Relaxed structures: Im-3m Mo(110) on R-3m CdCN2(01-12)

8 cells of Mo(110) on 3 of CdCN2(01-12), with [001] along [20-2-1]; the film is strained by +2.5% and −2.8% in the plane and +0.0% along its normal. The learned potential PET-MAD placed the film on the substrate, for up to three pairs of terminations. DFT then relaxed up to 6 Å on each side of the interface, with the rest of the substrate held and the rest of the film rigid, and the same atoms of each slab alone.

The interface (C21Cd21Mo48N42), relaxed in r2SCAN+rVV10:
132
Lattice="3.5329 5.2726 0 -7.0657 5.2726 0 0 0 44.8" pbc="T T F"
N -1.763 1.879 6.917
N -5.296 7.151 6.917
N -1.763 7.151 6.917
C -5.296 5.977 7.229
C -1.764 5.977 7.229
C 1.769 5.977 7.229
Cd -3.53 3.27 7.316
Cd 0.003 3.27 7.316
Cd -3.53 8.543 7.316
N -5.297 4.783 7.567
N -1.764 4.783 7.567
N 1.769 4.783 7.567
N -3.534 3.132 9.668
N -0.001 3.132 9.668
N -3.534 8.405 9.668
Cd -5.3 4.621 10.005
Cd -1.767 4.621 10.005
Cd 1.765 4.621 10.005
C 0 1.978 10.076
C -3.533 7.251 10.076
C 0 7.251 10.076
N 0.001 0.822 10.483
N -3.532 6.094 10.483
N 0.001 6.095 10.483
N -5.299 4.309 12.366
N -1.766 4.309 12.366
N 1.766 4.309 12.366
Cd 0 0.538 12.842
C -1.766 3.175 12.842
C 1.766 3.174 12.842
Cd -3.533 5.811 12.842
Cd 0 5.811 12.842
C -1.766 8.447 12.842
N -1.766 2.04 13.318
N -5.299 7.313 13.318
N -1.766 7.313 13.318
N 0 0.22 15.187
N -3.533 5.492 15.187
N 0 5.492 15.187
Cd -1.766 1.722 15.663
C -3.533 4.358 15.663
C 0 4.358 15.663
Cd -5.299 6.994 15.663
Cd -1.766 6.994 15.663
C -3.533 9.631 15.663
N -3.533 3.224 16.139
N 0 3.224 16.139
N -3.533 8.496 16.139
N -1.766 1.403 18.009
N -5.299 6.676 18.009
N -1.766 6.676 18.009
Cd -3.533 2.905 18.485
Cd 0 2.905 18.485
C -5.299 5.542 18.485
C -1.766 5.542 18.485
C 1.766 5.542 18.485
Cd -3.533 8.178 18.485
N -5.299 4.408 18.96
N -1.766 4.407 18.96
N 1.766 4.407 18.96
N -3.514 7.776 20.718
N -0.037 2.482 20.754
N 0.008 7.768 20.762
C -0.039 1.411 21.337
Cd -1.756 4.108 21.307
Cd 1.756 4.096 21.269
Cd -5.272 4.164 21.278
C -3.484 6.714 21.308
C 0.013 6.7 21.348
N -0.034 0.319 21.933
N -3.46 5.644 21.949
N 0.02 5.616 21.964
N 1.783 2.894 23.138
N -1.802 8.358 23.209
N -1.776 3.049 23.287
Cd -3.106 6.115 24.24
Cd -0.262 0.23 24.273
C 1.642 2.847 24.308
Cd 0.115 5.802 24.32
C -1.519 8.641 24.328
C -1.687 3.131 24.463
N 1.53 2.786 25.57
N -1.279 8.845 25.55
N -1.614 3.163 25.738
Mo 0.075 1.869 26.848
Mo -3.355 4.514 26.822
Mo 1.929 4.532 26.775
Mo -1.672 7.104 26.803
Mo -6.132 4.598 26.884
Mo -4.217 7.031 26.886
Mo -0.76 4.72 26.959
Mo 1.007 6.924 26.976
Mo 0.998 3.158 29.036
Mo -5.173 5.813 29.04
Mo -3.411 8.453 29.028
Mo -0.754 8.464 29.038
Mo -1.646 3.177 29.109
Mo -2.5 5.81 29.125
Mo 2.748 5.81 29.127
Mo 0.124 5.81 29.169
Mo 0.131 1.851 31.304
Mo -3.416 4.501 31.305
Mo -0.745 4.481 31.322
Mo 1.905 4.484 31.315
Mo -4.302 7.134 31.296
Mo -1.657 7.14 31.313
Mo 0.993 7.14 31.322
Mo -2.517 9.758 31.297
Mo -1.643 3.174 33.539
Mo 1.006 3.174 33.539
Mo -5.176 5.811 33.539
Mo -2.526 5.811 33.539
Mo 0.123 5.81 33.539
Mo 2.773 5.811 33.539
Mo -3.41 8.447 33.539
Mo -0.76 8.447 33.539
Mo 0.123 1.855 35.762
Mo -3.41 4.492 35.762
Mo -0.76 4.492 35.762
Mo 1.889 4.492 35.762
Mo -4.293 7.128 35.762
Mo -1.644 7.128 35.762
Mo 1.006 7.128 35.762
Mo -2.527 9.764 35.762
Mo -1.645 3.175 37.891
Mo 1.005 3.175 37.891
Mo -5.177 5.811 37.891
Mo -2.528 5.811 37.891
Mo 0.122 5.811 37.891
Mo 2.772 5.811 37.891
Mo -3.411 8.447 37.891
Mo -0.761 8.447 37.891

The strained slab of Im-3m Mo(110) alone (Mo48), relaxed in r2SCAN+rVV10:
48
Lattice="3.5329 5.2726 0 -7.0657 5.2726 0 0 0 24" pbc="T T F"
Mo 0.129 1.827 6.512
Mo -3.403 4.463 6.512
Mo -0.754 4.463 6.512
Mo 1.896 4.463 6.512
Mo -4.286 7.099 6.512
Mo -1.637 7.099 6.512
Mo 1.013 7.099 6.512
Mo -2.52 9.736 6.512
Mo -1.637 3.146 8.642
Mo 1.013 3.146 8.642
Mo -5.169 5.782 8.642
Mo -2.52 5.782 8.642
Mo 0.13 5.782 8.642
Mo 2.78 5.782 8.642
Mo -3.403 8.418 8.642
Mo -0.753 8.418 8.642
Mo 0.13 1.827 10.873
Mo -3.403 4.463 10.873
Mo -0.753 4.463 10.873
Mo 1.897 4.463 10.873
Mo -4.286 7.1 10.873
Mo -1.636 7.1 10.873
Mo 1.013 7.1 10.873
Mo -2.519 9.736 10.873
Mo -1.636 3.146 13.106
Mo 1.014 3.145 13.106
Mo -5.169 5.782 13.106
Mo -2.519 5.782 13.106
Mo 0.13 5.782 13.106
Mo 2.78 5.782 13.106
Mo -3.403 8.418 13.106
Mo -0.753 8.418 13.106
Mo 0.13 1.827 15.33
Mo -3.403 4.463 15.33
Mo -0.754 4.463 15.33
Mo 1.896 4.463 15.33
Mo -4.286 7.099 15.33
Mo -1.637 7.099 15.33
Mo 1.013 7.099 15.33
Mo -2.52 9.736 15.33
Mo -1.637 3.146 17.459
Mo 1.012 3.146 17.459
Mo -5.17 5.782 17.459
Mo -2.521 5.782 17.459
Mo 0.129 5.782 17.459
Mo 2.779 5.782 17.459
Mo -3.404 8.418 17.459
Mo -0.754 8.418 17.459
